Relaxed structures from a DFT study of the C vacancy at the Si core of the basal 90° Shockley partial in SiC (P63mc)

They can include metastable forms and reference structures, such as a clean host or a free molecule. Learned potentials proposed many of the starting structures, and made any amorphous part.

The defect in the dipole's cell (C447Si448), relaxed in r2SCAN:
895
Lattice="19.5527 -20.1928 -1.5565 17.7566 20.1928 1.5522 0 0 12.3107" pbc="T T T"
Si 8.973 -2.386 -0.185
C 8.888 -5.505 -0.064
C 17.579 -17.96 -0.028
Si 19.371 -17.34 -0.018
C 19.456 -15.447 -0.017
Si 15.945 -14.784 -0.023
Si 21.244 -14.823 -0.014
C 15.974 -12.897 -0.018
C 21.284 -12.921 -0.013
Si 14.207 -12.271 -0.019
Si 19.513 -12.286 -0.014
Si 24.853 -12.309 -0.016
C 14.204 -10.398 -0.016
C 19.52 -10.395 -0.011
C 24.864 -10.398 -0.008
Si 12.428 -9.789 -0.018
Si 17.742 -9.763 -0.012
Si 23.083 -9.755 -0.007
Si 28.431 -9.756 -0.007
C 12.41 -7.915 -0.021
C 17.718 -7.871 -0.009
C 23.074 -7.843 0
C 28.437 -7.824 0.006
Si 8.882 -7.354 -0.038
Si 14.169 -7.281 -0.013
Si 19.487 -7.241 -0.004
Si 24.857 -7.195 0.005
Si 30.226 -7.188 -0.002
C 14.128 -5.404 -0.007
C 19.433 -5.351 0.001
C 24.827 -5.28 0.018
C 30.243 -5.258 0
Si 10.643 -4.887 -0.019
Si 5.407 -4.813 -0.023
Si 15.873 -4.747 -0.002
Si 21.198 -4.708 0.005
Si 32.069 -4.673 -0.004
C 10.652 -3.055 -0.008
C 5.488 -2.927 -0.02
C 15.773 -2.856 0.008
C 21.086 -2.813 0.007
C 32.144 -2.768 -0.014
Si 13.989 -2.253 0.007
Si 3.788 -2.238 0.008
Si 19.268 -2.199 0.007
Si 24.654 -2.113 0.044
Si 30.357 -2.069 -0.03
C 13.788 -0.365 0.032
C 19.067 -0.314 0.01
C 36.01 -0.3 -0.017
C 24.33 -0.246 -0.001
Si 26.614 -4.601 0.066
C 26.557 -2.644 0.149
C 4.053 -0.346 0.067
Si 5.931 0.243 0.12
Si 11.993 0.23 0.073
Si 27.476 0.559 0.343
Si 9.407 0.205 1.202
C 8.07 -3.028 1.362
Si 29.842 0.511 1.351
C 8.97 2.096 1.413
C 20.23 -17.979 1.525
C 22.12 -15.466 1.526
C 16.805 -15.43 1.515
Si 23.92 -14.851 1.521
Si 18.584 -14.807 1.52
C 13.324 -12.887 1.518
C 18.623 -12.911 1.524
C 23.954 -12.939 1.524
Si 16.857 -12.279 1.522
Si 22.178 -12.296 1.526
C 11.549 -10.412 1.521
C 16.859 -10.396 1.525
C 22.189 -10.396 1.53
C 27.539 -10.406 1.53
Si 9.772 -9.81 1.518
Si 15.084 -9.774 1.524
Si 20.407 -9.762 1.53
Si 25.758 -9.755 1.532
C 9.764 -7.944 1.508
C 15.061 -7.891 1.525
C 20.388 -7.863 1.534
C 25.757 -7.833 1.542
Si 11.528 -7.325 1.524
Si 16.822 -7.255 1.531
Si 22.163 -7.228 1.539
Si 27.542 -7.184 1.55
C 6.255 -5.458 1.514
C 11.507 -5.463 1.529
C 16.77 -5.37 1.536
C 22.113 -5.334 1.545
Si 8.028 -4.878 1.456
Si 13.24 -4.786 1.531
Si 18.524 -4.726 1.54
Si 29.344 -4.609 1.546
C 2.885 -2.871 1.539
C 13.167 -2.895 1.545
C 18.412 -2.833 1.545
C 29.383 -2.663 1.546
Si 6.371 -2.359 1.525
Si 11.395 -2.31 1.528
Si 16.611 -2.216 1.549
Si 33.103 -2.16 1.521
C 1.343 -0.316 1.544
C 21.717 -0.297 1.543
C 33.356 -0.271 1.479
Si 19.911 0.326 1.55
Si 35.158 0.342 1.512
Si 25.229 0.497 1.459
C 3.354 2.194 1.547
C 19.738 2.219 1.548
C 24.956 2.345 1.545
C 30.102 2.358 1.497
Si 5.183 2.797 1.542
Si 10.755 2.759 1.517
Si 21.484 2.861 1.545
Si 31.873 2.921 1.509
C 5.25 4.698 1.535
C 10.69 4.662 1.533
C 16.071 4.714 1.545
C 21.404 4.745 1.545
C 31.93 4.799 1.522
Si 7.058 5.309 1.51
Si 12.472 5.319 1.542
Si 17.842 5.355 1.545
Si 23.157 5.394 1.547
Si 28.431 5.458 1.532
C 7.078 7.231 1.531
C 12.444 7.23 1.544
C 17.8 7.251 1.544
C 23.123 7.275 1.543
C 28.429 7.322 1.533
Si 10.655 7.858 1.542
Si 16.014 7.872 1.545
Si 21.346 7.883 1.543
Si 26.654 7.911 1.54
C 10.656 9.778 1.548
C 16.006 9.768 1.546
C 21.33 9.762 1.541
C 26.644 9.773 1.533
Si 14.228 10.408 1.548
Si 19.559 10.395 1.543
Si 24.868 10.38 1.536
C 24.865 12.248 1.532
C 19.571 12.287 1.544
Si 16.037 12.934 1.549
Si 21.346 12.897 1.541
C 21.387 14.78 1.541
Si 17.887 15.452 1.548
Si 16.251 17.999 1.548
C 27.538 -5.262 1.575
Si 23.884 -4.681 1.554
C 23.772 -2.786 1.562
Si 21.94 -2.18 1.551
C 11.157 -0.42 1.594
C 16.398 -0.33 1.565
Si 3.151 0.303 1.563
Si 14.575 0.286 1.587
C 14.387 2.18 1.554
Si 16.16 2.822 1.55
Si 26.692 2.964 1.573
C 26.68 4.828 1.561
C 14.247 12.316 1.552
C 16.09 14.828 1.55
C 18 17.348 1.552
Si 27.549 -2.037 1.788
C 6.745 -0.523 1.756
C 8.277 -0.527 2.47
Si 8.807 -2.358 2.905
C 30.715 -0.205 2.909
C 17.567 -17.962 3.049
Si 8.881 -7.342 3.042
C 8.877 -5.481 3.018
Si 10.616 -4.831 3.049
C 24.44 -0.255 3.028
Si 32.509 0.377 2.995
C 32.699 2.265 3.046
Si 7.943 2.72 2.972
C 7.956 4.643 3.028
Si 19.363 -17.341 3.059
C 19.451 -15.448 3.06
Si 15.946 -14.784 3.055
Si 21.241 -14.823 3.063
C 15.975 -12.898 3.06
C 21.282 -12.921 3.064
Si 14.207 -12.279 3.059
Si 19.511 -12.288 3.064
Si 24.855 -12.312 3.061
C 14.206 -10.405 3.061
C 19.519 -10.396 3.068
C 24.865 -10.401 3.07
Si 12.432 -9.795 3.058
Si 17.741 -9.766 3.066
Si 23.08 -9.761 3.071
Si 28.431 -9.757 3.072
C 12.417 -7.926 3.057
C 17.717 -7.873 3.069
C 23.067 -7.854 3.077
C 28.437 -7.827 3.086
Si 14.172 -7.282 3.062
Si 19.486 -7.242 3.074
Si 24.847 -7.212 3.082
Si 30.225 -7.19 3.08
C 14.131 -5.405 3.066
C 19.431 -5.353 3.08
C 24.81 -5.311 3.091
C 30.243 -5.261 3.086
Si 5.407 -4.819 3.063
Si 15.872 -4.745 3.075
Si 21.195 -4.71 3.084
Si 26.593 -4.654 3.117
Si 32.069 -4.675 3.076
C 5.494 -2.941 3.071
C 10.574 -2.936 3.057
C 15.77 -2.852 3.085
C 21.078 -2.818 3.088
C 32.149 -2.774 3.071
Si 3.783 -2.248 3.078
Si 13.98 -2.246 3.089
Si 19.264 -2.2 3.086
Si 24.657 -2.142 3.091
Si 30.366 -2.071 3.06
C 13.703 -0.364 3.144
C 3.972 -0.35 3.106
C 19.057 -0.316 3.081
C 35.995 -0.298 3.062
Si 5.766 0.24 3.144
Si 0.5 0.323 3.085
Si 17.255 0.312 3.092
Si 22.578 0.352 3.061
C 6.07 2.131 3.066
C 11.666 2.122 3.088
C 17.078 2.205 3.086
C 22.372 2.239 3.083
C 27.543 2.239 3.091
Si 2.487 2.831 3.088
Si 13.457 2.784 3.093
Si 18.834 2.842 3.083
Si 24.097 2.904 3.094
Si 34.479 2.874 3.059
Si 29.272 2.964 3.053
C 13.38 4.683 3.083
C 18.746 4.729 3.083
C 24.043 4.78 3.091
C 29.294 4.827 3.063
Si 9.761 5.281 3.067
Si 15.16 5.337 3.085
Si 20.507 5.37 3.082
Si 25.794 5.425 3.092
Si 31.067 5.429 3.065
C 9.759 7.211 3.079
C 15.123 7.241 3.084
C 20.466 7.259 3.081
C 25.775 7.297 3.081
Si 7.978 7.865 3.074
Si 13.334 7.865 3.085
Si 18.685 7.878 3.082
Si 23.999 7.895 3.08
Si 29.31 7.917 3.073
C 13.33 9.773 3.087
C 18.672 9.765 3.082
C 23.985 9.764 3.076
Si 11.551 10.427 3.087
Si 16.898 10.401 3.084
Si 22.213 10.387 3.079
C 16.917 12.3 3.086
C 22.216 12.268 3.079
C 11.563 12.355 3.093
Si 18.698 12.919 3.084
Si 23.989 12.866 3.071
Si 13.361 12.962 3.09
C 18.75 14.809 3.086
C 13.401 14.865 3.091
Si 20.536 15.427 3.083
Si 15.214 15.474 3.087
C 15.316 17.373 3.084
Si 18.908 17.98 3.091
C 26.502 -2.76 3.175
Si 11.823 0.221 3.189
Si 27.845 0.335 3.471
Si 8.34 0.214 4.293
C 8.056 -3.007 4.495
Si 29.933 0.514 4.454
C 8.798 2.082 4.503
C 20.228 -17.978 4.596
Si 22.036 -17.359 4.604
C 22.119 -15.464 4.6
C 16.803 -15.433 4.594
Si 18.583 -14.809 4.599
Si 23.92 -14.85 4.596
C 13.323 -12.891 4.597
C 18.622 -12.913 4.602
C 23.953 -12.939 4.599
Si 16.856 -12.281 4.6
Si 22.178 -12.297 4.603
C 11.55 -10.412 4.595
C 16.859 -10.397 4.604
C 22.189 -10.397 4.609
C 27.538 -10.409 4.607
Si 9.773 -9.811 4.592
Si 15.084 -9.774 4.6
Si 20.407 -9.762 4.608
Si 25.758 -9.757 4.611
C 9.765 -7.947 4.58
C 15.061 -7.89 4.603
C 20.388 -7.862 4.612
C 25.756 -7.835 4.621
Si 11.527 -7.322 4.586
Si 16.822 -7.255 4.608
Si 22.164 -7.227 4.617
Si 27.54 -7.185 4.631
C 6.256 -5.464 4.595
C 11.506 -5.457 4.582
C 16.769 -5.37 4.614
C 22.116 -5.331 4.624
Si 8.019 -4.869 4.554
Si 13.246 -4.797 4.605
Si 18.524 -4.726 4.619
Si 23.891 -4.679 4.631
Si 29.327 -4.6 4.623
C 2.887 -2.865 4.618
C 13.182 -2.916 4.617
C 18.411 -2.833 4.625
C 23.789 -2.776 4.638
C 29.316 -2.629 4.618
Si 11.415 -2.363 4.628
Si 6.375 -2.3 4.607
Si 16.612 -2.216 4.624
Si 21.943 -2.177 4.626
Si 33.106 -2.165 4.597
C 1.357 -0.316 4.632
C 16.412 -0.33 4.63
C 21.705 -0.296 4.594
C 33.319 -0.272 4.563
Si 14.601 0.288 4.645
Si 19.902 0.327 4.611
Si 35.137 0.342 4.592
Si 25.115 0.364 4.641
C 3.368 2.188 4.63
C 14.403 2.182 4.627
C 19.73 2.218 4.621
C 24.963 2.261 4.635
C 30.122 2.365 4.59
Si 10.686 2.686 4.601
Si 5.203 2.782 4.626
Si 16.167 2.825 4.625
Si 21.474 2.859 4.619
Si 26.687 2.904 4.64
Si 31.877 2.928 4.593
C 10.657 4.621 4.613
C 5.257 4.687 4.615
C 16.076 4.715 4.623
C 21.4 4.745 4.619
C 26.677 4.786 4.621
C 31.935 4.801 4.603
Si 7.065 5.295 4.589
Si 12.455 5.298 4.619
Si 17.845 5.356 4.622
Si 23.149 5.404 4.618
Si 28.429 5.431 4.612
C 7.081 7.223 4.608
C 12.437 7.219 4.621
C 17.801 7.252 4.621
C 23.119 7.281 4.616
C 28.427 7.304 4.611
Si 10.653 7.858 4.618
Si 16.015 7.872 4.622
Si 21.343 7.885 4.619
Si 26.655 7.906 4.615
C 10.656 9.777 4.624
C 16.006 9.768 4.623
C 21.329 9.763 4.618
C 26.645 9.768 4.609
Si 14.228 10.41 4.624
Si 19.558 10.395 4.621
Si 24.87 10.38 4.613
C 14.247 12.318 4.626
C 19.57 12.286 4.622
C 24.866 12.251 4.609
Si 16.037 12.935 4.624
Si 21.345 12.896 4.619
C 16.089 14.83 4.625
C 21.386 14.778 4.62
Si 17.887 15.453 4.624
C 17.997 17.352 4.628
Si 16.245 17.999 4.623
C 27.527 -5.258 4.654
Si 27.351 -2.091 4.73
C 6.594 -0.403 4.686
Si 3.178 0.298 4.661
C 11.027 -0.533 4.838
C 26.856 -0.27 4.896
C 9.484 -0.554 5.513
Si 8.973 -2.386 5.97
C 17.58 -17.963 6.125
Si 19.371 -17.341 6.135
C 19.456 -15.448 6.137
Si 15.941 -14.793 6.133
Si 21.244 -14.824 6.14
C 15.971 -12.902 6.138
C 21.284 -12.921 6.143
Si 14.207 -12.273 6.134
Si 19.512 -12.287 6.141
Si 24.853 -12.311 6.139
C 14.204 -10.399 6.137
C 19.519 -10.396 6.145
C 24.864 -10.4 6.148
Si 12.429 -9.789 6.134
Si 17.741 -9.764 6.143
Si 23.082 -9.758 6.149
Si 28.432 -9.761 6.149
C 12.41 -7.915 6.133
C 17.718 -7.872 6.147
Si 8.882 -7.354 6.117
Si 14.17 -7.281 6.142
Si 30.23 -7.202 6.148
C 8.888 -5.505 6.091
C 14.128 -5.404 6.148
C 30.254 -5.287 6.144
Si 10.643 -4.887 6.136
Si 5.406 -4.813 6.132
Si 32.074 -4.685 6.147
C 10.652 -3.055 6.148
C 5.488 -2.927 6.135
C 32.155 -2.782 6.136
Si 30.366 -2.111 6.128
C 24.229 -0.269 6.144
C 35.998 -0.3 6.127
C 30.644 -0.223 6.053
Si 32.488 0.373 6.102
C 11.693 2.123 6.144
C 32.693 2.258 6.132
Si 7.955 2.723 6.091
Si 34.477 2.869 6.142
C 7.96 4.646 6.127
Si 9.761 5.284 6.147
Si 31.063 5.422 6.145
Si 29.311 7.917 6.147
C 23.071 -7.848 6.155
C 28.439 -7.834 6.162
Si 19.487 -7.241 6.151
Si 24.852 -7.203 6.161
C 19.432 -5.351 6.158
C 24.821 -5.294 6.174
Si 15.873 -4.746 6.154
Si 21.196 -4.707 6.162
Si 26.61 -4.631 6.217
C 15.774 -2.855 6.163
C 21.081 -2.812 6.167
Si 13.989 -2.253 6.163
Si 3.787 -2.238 6.162
Si 19.265 -2.197 6.164
Si 24.635 -2.124 6.203
C 13.789 -0.365 6.187
C 4.053 -0.346 6.221
C 19.064 -0.312 6.165
Si 11.994 0.23 6.229
Si 0.492 0.324 6.154
Si 17.249 0.312 6.174
Si 22.492 0.346 6.152
C 6.1 2.14 6.182
C 17.075 2.204 6.167
C 22.352 2.241 6.158
C 27.517 2.334 6.216
Si 13.47 2.796 6.157
Si 18.833 2.839 6.164
Si 24.073 2.926 6.154
Si 29.265 2.936 6.153
C 13.385 4.69 6.159
C 18.747 4.728 6.162
C 24.034 4.794 6.151
C 29.295 4.811 6.151
Si 15.164 5.34 6.16
Si 20.507 5.369 6.16
Si 25.793 5.42 6.158
C 9.76 7.213 6.156
C 15.125 7.242 6.16
C 20.466 7.259 6.159
C 25.775 7.293 6.151
Si 7.978 7.864 6.151
Si 13.335 7.863 6.159
Si 18.686 7.877 6.16
Si 23.999 7.893 6.154
C 13.332 9.77 6.161
C 18.672 9.765 6.16
C 23.985 9.763 6.152
Si 11.553 10.421 6.162
Si 16.898 10.401 6.161
Si 22.212 10.386 6.156
C 11.568 12.343 6.166
C 16.916 12.3 6.163
C 22.216 12.267 6.156
Si 18.698 12.919 6.161
Si 23.99 12.863 6.15
Si 13.363 12.957 6.165
C 18.749 14.81 6.162
C 13.406 14.859 6.165
Si 20.536 15.43 6.161
Si 15.215 15.473 6.164
C 15.319 17.373 6.161
Si 18.909 17.981 6.169
C 26.551 -2.708 6.302
Si 5.932 0.243 6.275
Si 27.165 0.527 6.566
Si 9.407 0.205 7.358
C 8.07 -3.028 7.517
Si 8.027 -4.878 7.611
C 33.363 -0.278 7.631
Si 25.08 0.533 7.595
C 8.97 2.096 7.569
C 20.233 -17.979 7.678
C 22.121 -15.465 7.681
C 16.811 -15.428 7.67
Si 23.921 -14.851 7.677
Si 18.588 -14.806 7.675
C 13.328 -12.876 7.673
C 18.625 -12.91 7.679
C 23.954 -12.939 7.679
Si 16.858 -12.277 7.675
Si 22.179 -12.295 7.682
C 11.549 -10.406 7.673
C 16.86 -10.395 7.679
C 22.19 -10.395 7.687
C 27.539 -10.408 7.687
Si 9.771 -9.808 7.672
Si 15.084 -9.773 7.677
Si 20.407 -9.761 7.685
Si 25.759 -9.755 7.688
C 9.763 -7.943 7.663
C 15.062 -7.89 7.679
C 20.388 -7.862 7.69
C 25.759 -7.833 7.698
Si 11.528 -7.325 7.678
Si 16.822 -7.254 7.686
Si 22.164 -7.226 7.694
Si 27.546 -7.189 7.707
C 6.254 -5.457 7.669
C 11.507 -5.463 7.684
C 16.771 -5.369 7.692
C 22.114 -5.332 7.702
C 27.553 -5.273 7.728
Si 13.24 -4.786 7.686
Si 18.525 -4.725 7.697
Si 23.887 -4.678 7.712
Si 29.38 -4.656 7.7
C 2.884 -2.871 7.693
C 13.167 -2.895 7.7
C 18.413 -2.831 7.703
C 23.771 -2.784 7.725
C 29.452 -2.761 7.698
Si 6.371 -2.359 7.68
Si 11.396 -2.31 7.683
Si 16.611 -2.215 7.705
Si 21.938 -2.176 7.711
Si 33.113 -2.169 7.675
C 11.157 -0.42 7.75
C 1.34 -0.316 7.694
C 16.4 -0.329 7.723
C 21.699 -0.293 7.711
Si 3.15 0.303 7.716
Si 14.576 0.286 7.744
Si 19.902 0.328 7.711
Si 35.161 0.339 7.662
Si 29.933 0.393 7.653
C 3.353 2.194 7.7
C 14.388 2.18 7.709
C 19.732 2.22 7.704
C 30.088 2.288 7.689
C 24.913 2.387 7.709
Si 5.183 2.797 7.697
Si 10.755 2.759 7.673
Si 16.161 2.822 7.706
Si 21.477 2.862 7.701
Si 31.861 2.897 7.678
Si 26.665 2.99 7.74
C 5.25 4.697 7.69
C 10.69 4.662 7.689
C 16.072 4.713 7.701
C 21.402 4.747 7.7
C 26.67 4.844 7.712
C 31.923 4.782 7.683
Si 7.058 5.309 7.665
Si 12.472 5.318 7.698
Si 17.844 5.355 7.701
Si 23.153 5.4 7.7
Si 28.429 5.458 7.684
C 7.078 7.231 7.686
C 12.445 7.229 7.699
C 17.801 7.251 7.699
C 23.122 7.279 7.696
C 28.428 7.322 7.685
Si 10.656 7.857 7.697
Si 16.015 7.872 7.7
Si 21.345 7.884 7.697
Si 26.652 7.911 7.689
C 10.658 9.776 7.702
C 16.006 9.767 7.701
C 21.329 9.763 7.696
C 26.643 9.773 7.685
Si 14.228 10.407 7.702
Si 19.558 10.395 7.698
Si 24.867 10.38 7.691
C 24.865 12.248 7.687
C 14.246 12.315 7.704
C 19.57 12.287 7.699
Si 16.036 12.934 7.702
Si 21.346 12.897 7.695
C 16.089 14.828 7.702
C 21.387 14.78 7.696
Si 17.886 15.452 7.702
C 17.997 17.349 7.705
Si 16.247 17.998 7.698
Si 27.658 -2.1 7.794
C 6.745 -0.523 7.912
C 28.173 -0.25 7.898
C 8.277 -0.527 8.626
Si 8.807 -2.358 9.06
C 30.835 -0.244 9.136
Si 7.943 2.72 9.127
C 17.581 -17.96 9.205
Si 19.371 -17.338 9.214
C 19.456 -15.445 9.215
Si 15.957 -14.774 9.21
Si 21.243 -14.821 9.218
C 15.98 -12.89 9.215
C 21.283 -12.919 9.22
Si 14.212 -12.269 9.213
Si 19.512 -12.286 9.219
Si 24.855 -12.311 9.217
C 14.207 -10.398 9.216
C 19.519 -10.394 9.223
C 24.866 -10.399 9.226
Si 12.431 -9.792 9.213
Si 17.741 -9.764 9.22
Si 23.083 -9.756 9.226
Si 28.431 -9.757 9.229
C 12.416 -7.924 9.212
C 17.718 -7.872 9.225
C 23.074 -7.845 9.232
C 28.439 -7.827 9.246
Si 8.881 -7.341 9.198
Si 14.172 -7.282 9.217
Si 19.487 -7.241 9.229
Si 24.856 -7.198 9.237
Si 30.231 -7.2 9.242
C 8.877 -5.48 9.174
C 14.131 -5.405 9.221
C 19.433 -5.351 9.236
C 24.829 -5.288 9.246
Si 5.407 -4.819 9.218
Si 10.616 -4.831 9.204
Si 15.872 -4.745 9.231
Si 21.197 -4.708 9.241
Si 32.083 -4.691 9.234
C 5.493 -2.941 9.226
C 10.574 -2.936 9.213
C 15.77 -2.851 9.24
C 21.081 -2.815 9.249
C 32.18 -2.796 9.232
Si 3.782 -2.248 9.232
Si 13.98 -2.246 9.245
Si 19.266 -2.199 9.245
Si 24.686 -2.119 9.232
Si 30.412 -2.104 9.224
C 19.06 -0.314 9.247
C 36.004 -0.299 9.214
C 24.428 -0.236 9.197
Si 0.504 0.322 9.238
Si 22.572 0.359 9.23
Si 32.575 0.366 9.184
C 6.069 2.131 9.22
C 11.666 2.122 9.244
C 17.078 2.205 9.244
C 22.363 2.245 9.245
C 32.719 2.261 9.209
Si 2.489 2.831 9.242
Si 13.457 2.784 9.248
Si 18.834 2.842 9.242
Si 34.491 2.875 9.215
Si 29.284 3.009 9.219
C 7.956 4.643 9.183
C 13.38 4.683 9.239
C 18.747 4.729 9.24
C 29.305 4.861 9.217
Si 9.761 5.281 9.223
Si 15.161 5.337 9.241
Si 20.508 5.371 9.239
Si 31.075 5.444 9.221
Si 25.785 5.45 9.245
C 9.759 7.211 9.234
C 15.124 7.241 9.239
C 20.467 7.26 9.237
C 25.771 7.314 9.233
Si 7.978 7.864 9.23
Si 13.335 7.864 9.24
Si 18.686 7.878 9.238
Si 23.995 7.902 9.235
Si 29.312 7.925 9.224
C 13.331 9.771 9.242
C 18.672 9.765 9.237
C 23.982 9.768 9.231
Si 11.552 10.423 9.243
Si 16.898 10.401 9.239
Si 22.211 10.389 9.234
C 11.565 12.348 9.249
C 16.915 12.3 9.24
C 22.215 12.269 9.234
Si 18.697 12.919 9.239
Si 23.989 12.867 9.226
Si 13.363 12.956 9.244
C 18.749 14.809 9.24
C 13.406 14.856 9.244
Si 20.535 15.427 9.238
Si 15.217 15.471 9.242
C 15.323 17.369 9.239
Si 18.906 17.98 9.244
C 30.258 -5.283 9.252
Si 26.618 -4.616 9.257
C 26.573 -2.685 9.277
C 13.703 -0.364 9.3
C 3.97 -0.35 9.26
Si 5.765 0.24 9.299
Si 11.823 0.221 9.345
Si 17.257 0.312 9.252
C 27.537 2.382 9.28
Si 24.078 2.931 9.258
C 24.036 4.801 9.251
Si 27.902 0.575 9.58
Si 8.339 0.214 10.448
Si 30.001 0.563 10.586
C 16.81 -15.427 10.749
Si 9.772 -9.809 10.749
C 9.764 -7.945 10.736
Si 11.527 -7.322 10.742
C 11.506 -5.457 10.737
Si 8.019 -4.869 10.71
C 8.056 -3.007 10.651
C 33.375 -0.276 10.737
C 8.797 2.082 10.658
C 30.157 2.414 10.743
Si 31.906 2.951 10.748
Si 7.065 5.295 10.745
C 20.232 -17.976 10.754
Si 22.038 -17.358 10.761
C 22.12 -15.463 10.756
Si 18.588 -14.806 10.755
Si 23.92 -14.849 10.752
C 13.328 -12.874 10.751
C 18.625 -12.91 10.758
C 23.954 -12.938 10.755
Si 16.859 -12.275 10.756
Si 22.179 -12.294 10.759
C 11.549 -10.407 10.753
C 16.86 -10.393 10.759
C 22.19 -10.393 10.764
C 27.538 -10.407 10.763
Si 15.084 -9.771 10.757
Si 20.408 -9.76 10.763
Si 25.759 -9.752 10.766
C 15.06 -7.888 10.759
C 20.391 -7.859 10.768
C 25.759 -7.827 10.776
Si 16.822 -7.254 10.763
Si 22.168 -7.222 10.772
Si 27.54 -7.17 10.785
C 6.255 -5.463 10.751
C 16.77 -5.369 10.769
C 22.124 -5.325 10.778
C 27.529 -5.23 10.808
Si 13.246 -4.797 10.76
Si 18.524 -4.726 10.774
Si 23.902 -4.666 10.784
Si 29.334 -4.589 10.776
C 2.888 -2.865 10.774
C 13.181 -2.916 10.772
C 18.411 -2.833 10.781
C 23.813 -2.763 10.787
C 29.334 -2.616 10.768
Si 11.414 -2.363 10.783
Si 6.374 -2.3 10.762
Si 16.612 -2.216 10.78
Si 21.957 -2.175 10.781
Si 33.122 -2.166 10.761
C 6.593 -0.403 10.841
C 1.358 -0.316 10.788
C 16.411 -0.33 10.788
C 21.73 -0.293 10.77
Si 3.179 0.298 10.817
Si 14.6 0.288 10.801
Si 19.914 0.327 10.778
Si 35.167 0.341 10.756
Si 25.175 0.398 10.783
C 3.368 2.189 10.785
C 14.403 2.182 10.783
C 19.733 2.219 10.782
C 24.976 2.29 10.783
Si 10.686 2.686 10.756
Si 5.203 2.782 10.781
Si 16.168 2.825 10.782
Si 21.476 2.862 10.782
Si 26.679 2.991 10.799
C 10.657 4.622 10.768
C 5.257 4.688 10.771
C 16.076 4.715 10.779
C 21.402 4.747 10.779
C 26.667 4.848 10.781
C 31.949 4.821 10.757
Si 12.455 5.298 10.775
Si 17.845 5.356 10.778
Si 23.15 5.411 10.782
Si 28.428 5.467 10.761
C 7.081 7.223 10.764
C 12.437 7.219 10.777
C 17.802 7.252 10.777
C 23.119 7.286 10.776
C 28.427 7.329 10.763
Si 10.653 7.859 10.774
Si 16.016 7.872 10.777
Si 21.343 7.887 10.776
Si 26.651 7.916 10.771
C 10.657 9.778 10.781
C 16.006 9.768 10.778
C 21.328 9.765 10.774
C 26.642 9.776 10.765
Si 14.228 10.409 10.78
Si 19.557 10.396 10.776
Si 24.867 10.384 10.769
C 14.247 12.317 10.784
C 19.569 12.287 10.777
C 24.865 12.254 10.765
Si 16.037 12.934 10.781
Si 21.344 12.897 10.774
C 16.09 14.828 10.781
C 21.386 14.778 10.775
Si 17.887 15.452 10.78
C 17.999 17.351 10.784
Si 16.249 17.998 10.779
Si 27.392 -2.048 10.868
C 26.953 -0.212 10.949
C 11.026 -0.533 10.994
C 9.483 -0.554 11.669
C 30.69 -0.194 12.175
Si 7.954 2.723 12.246
Si 0.498 0.324 12.315
Si 17.25 0.311 12.329
Si 22.548 0.354 12.317
Si 32.516 0.382 12.251
C 6.1 2.14 12.337
C 11.692 2.123 12.299
C 17.076 2.204 12.324
C 22.368 2.244 12.317
C 32.712 2.268 12.284
C 27.537 2.408 12.329
Si 13.469 2.796 12.312
Si 18.834 2.84 12.321
Si 24.093 2.918 12.313
Si 34.49 2.875 12.296
Si 29.284 3.01 12.28
C 7.96 4.646 12.283
C 13.385 4.69 12.314
C 18.747 4.728 12.318
C 24.041 4.79 12.314
C 29.303 4.862 12.294
Si 9.761 5.285 12.303
Si 15.163 5.34 12.315
Si 20.507 5.37 12.317
Si 25.793 5.435 12.325
Si 31.075 5.446 12.295
C 9.76 7.214 12.312
C 15.125 7.243 12.316
C 20.466 7.259 12.315
C 25.774 7.305 12.315
Si 7.978 7.865 12.307
Si 13.335 7.864 12.315
Si 18.686 7.878 12.316
Si 23.998 7.899 12.314
Si 29.312 7.924 12.304
C 13.332 9.771 12.318
C 18.672 9.765 12.316
C 23.984 9.766 12.309
Si 11.553 10.422 12.322
Si 16.898 10.401 12.317
Si 22.212 10.388 12.312
C 11.569 12.344 12.331
C 16.916 12.3 12.319
C 22.216 12.268 12.311
Si 18.698 12.919 12.317
Si 23.99 12.864 12.306
Si 13.364 12.957 12.326
C 18.75 14.81 12.318
C 13.409 14.857 12.33
Si 20.536 15.43 12.317
Si 15.219 15.471 12.323
C 15.329 17.368 12.322
Si 18.91 17.981 12.326
